Relaxed point defects in La2TiO5 (Pnma)

Each is one defect in a periodic cell, named by the atoms that it adds and removes. Nearby atoms may have rearranged, and its site needn't be the most stable one. Unless it was free, the lattice is the bulk crystal's, which may come from another functional.

One O vacancy (La24O59Ti12), relaxed in r2SCAN:
95
Lattice="-11.0382 0 0 0 0 -11.431 0 -11.7866 0" pbc="T T T"
O -8.526 -10.805 -11.032
O -8.54 -6.882 -11.028
O -8.541 -2.941 -11.028
La -7.018 -8.849 -10.726
La -7.023 -4.911 -10.728
La -7.018 -0.975 -10.726
O -5.596 -10.805 -10.28
O -5.613 -6.876 -10.266
O -5.613 -2.947 -10.267
O -2.603 -10.806 -10.03
Ti -2.125 -8.842 -9.987
O -2.622 -6.873 -10.026
Ti -2.126 -4.912 -9.984
O -2.622 -2.951 -10.026
Ti -2.124 -0.983 -9.987
O -0.4 -8.829 -9.519
O -0.403 -4.911 -9.501
O -0.399 -0.995 -9.518
La -9.994 -10.804 -8.982
La -9.981 -6.879 -8.968
La -9.981 -2.944 -8.967
O -8.611 -8.877 -8.77
O -8.617 -4.911 -8.813
O -8.611 -0.945 -8.769
O -3.074 -8.839 -8.348
O -3.083 -4.912 -8.345
O -3.073 -0.985 -8.347
La -4.443 -10.806 -8.187
La -4.438 -6.879 -8.194
La -4.439 -2.945 -8.195
O -5.899 -8.85 -7.678
O -5.937 -4.912 -7.663
O -5.9 -0.974 -7.678
Ti -7.617 -8.719 -7.167
Ti -7.661 -4.911 -7.164
Ti -7.617 -1.104 -7.167
O -8.188 -6.84 -7.116
O -8.187 -2.983 -7.115
O -0.082 -10.805 -6.881
O -0.099 -6.877 -6.88
O -0.099 -2.946 -6.88
La -1.503 -8.843 -6.406
La -1.504 -4.911 -6.409
La -1.503 -0.981 -6.406
O -3.013 -10.804 -6.106
O -3.018 -6.877 -6.109
O -3.019 -2.946 -6.109
O -8.019 -8.894 -5.339
O -8.018 -4.912 -5.305
O -8.019 -0.929 -5.338
La -9.551 -10.804 -5.007
La -9.556 -6.872 -4.999
La -9.555 -2.951 -4.998
O -10.95 -8.827 -4.541
O -10.945 -4.911 -4.544
O -10.95 -0.995 -4.54
Ti -3.387 -10.805 -4.257
O -2.897 -8.84 -4.298
Ti -3.391 -6.876 -4.259
O -2.896 -4.911 -4.3
Ti -3.392 -2.946 -4.259
O -2.898 -0.983 -4.297
O -5.104 -10.805 -3.754
O -5.112 -6.878 -3.772
O -5.112 -2.945 -3.771
La -6.587 -8.848 -3.244
La -6.587 -4.912 -3.246
La -6.587 -0.976 -3.244
O -7.944 -10.805 -3.078
O -7.946 -6.882 -3.089
O -7.946 -2.942 -3.089
O -2.415 -10.805 -2.629
O -2.422 -6.876 -2.627
O -2.422 -2.947 -2.627
La -1.066 -8.841 -2.46
La -1.072 -4.912 -2.461
La -1.066 -0.982 -2.46
O -10.635 -10.805 -1.925
O -10.625 -6.874 -1.946
O -10.625 -2.949 -1.946
Ti -8.911 -10.805 -1.449
O -8.417 -8.841 -1.408
Ti -8.907 -6.879 -1.45
O -8.413 -4.912 -1.411
Ti -8.907 -2.944 -1.45
O -8.418 -0.982 -1.409
O -5.434 -8.839 -1.165
O -5.43 -4.913 -1.165
O -5.434 -0.984 -1.165
La -4.019 -10.806 -0.706
La -4.024 -6.876 -0.702
La -4.026 -2.949 -0.702
O -2.513 -8.838 -0.403
O -2.505 -4.912 -0.402
O -2.513 -0.986 -0.403

One O vacancy (La24O59Ti12, charge +1, atomic moments summing to 0.6 μB), loosely relaxed in r2SCAN:
95
Lattice="-11.0382 0 0 0 0 -11.431 0 -11.7866 0" pbc="T T T"
O -8.573 -10.805 -11.029
O -8.552 -6.892 -11.016
O -8.552 -2.93 -11.016
La -7.025 -8.854 -10.724
La -7.027 -4.909 -10.725
La -7.024 -0.969 -10.724
O -5.604 -10.805 -10.264
O -5.624 -6.881 -10.261
O -5.622 -2.941 -10.26
O -2.57 -10.805 -10.03
Ti -2.129 -8.827 -10.001
O -2.625 -6.871 -10.032
Ti -2.119 -4.912 -9.991
O -2.624 -2.953 -10.031
Ti -2.128 -0.996 -10.001
O -0.391 -8.803 -9.567
O -0.389 -1.02 -9.567
O -0.391 -4.912 -9.511
La -10.101 -10.804 -9.053
La -9.985 -6.877 -8.97
La -9.985 -2.947 -8.97
O -8.614 -4.912 -8.784
O -8.62 -8.948 -8.696
O -8.62 -0.874 -8.693
O -3.061 -8.84 -8.353
O -3.061 -0.985 -8.353
O -3.066 -4.913 -8.349
La -4.418 -10.806 -8.186
La -4.421 -6.876 -8.198
La -4.421 -2.949 -8.198
O -5.886 -8.841 -7.657
O -5.918 -4.914 -7.656
O -5.887 -0.986 -7.658
Ti -7.6 -8.656 -7.154
Ti -7.635 -4.914 -7.158
Ti -7.599 -1.171 -7.155
O -8.135 -6.841 -7.114
O -8.132 -2.983 -7.113
O -0.033 -10.805 -6.883
O -0.072 -6.877 -6.88
O -0.071 -2.946 -6.88
La -1.505 -8.834 -6.403
La -1.499 -4.912 -6.411
La -1.505 -0.99 -6.403
O -2.988 -10.805 -6.107
O -3 -6.877 -6.111
O -2.999 -2.946 -6.111
O -8.045 -8.949 -5.374
O -8.046 -0.873 -5.376
O -8.027 -4.912 -5.313
La -9.572 -6.865 -4.976
La -9.57 -2.958 -4.976
La -9.622 -10.803 -4.913
O -10.965 -8.815 -4.538
O -10.941 -4.911 -4.542
O -10.963 -1.008 -4.537
Ti -3.382 -10.804 -4.255
O -2.898 -8.839 -4.297
Ti -3.392 -6.871 -4.262
O -2.893 -4.911 -4.305
Ti -3.391 -2.949 -4.261
O -2.897 -0.984 -4.297
O -5.099 -10.805 -3.75
O -5.114 -6.874 -3.777
O -5.114 -2.947 -3.777
La -6.574 -8.847 -3.24
La -6.589 -4.911 -3.244
La -6.574 -0.976 -3.239
O -7.922 -10.805 -3.077
O -7.948 -6.887 -3.093
O -7.949 -2.936 -3.093
O -2.418 -10.805 -2.624
O -2.431 -6.871 -2.625
O -2.431 -2.952 -2.625
La -1.087 -8.831 -2.455
La -1.079 -4.912 -2.453
La -1.085 -0.991 -2.453
O -10.6 -10.804 -2.05
O -10.619 -6.876 -1.964
O -10.619 -2.947 -1.962
Ti -8.906 -10.805 -1.463
O -8.414 -8.844 -1.407
Ti -8.907 -6.881 -1.449
O -8.415 -4.911 -1.404
Ti -8.907 -2.942 -1.449
O -8.414 -0.978 -1.408
O -5.452 -8.844 -1.16
O -5.442 -4.912 -1.161
O -5.452 -0.979 -1.159
La -4.03 -10.805 -0.707
La -4.041 -6.872 -0.705
La -4.041 -2.953 -0.704
O -2.536 -8.837 -0.406
O -2.514 -4.912 -0.402
O -2.537 -0.988 -0.406
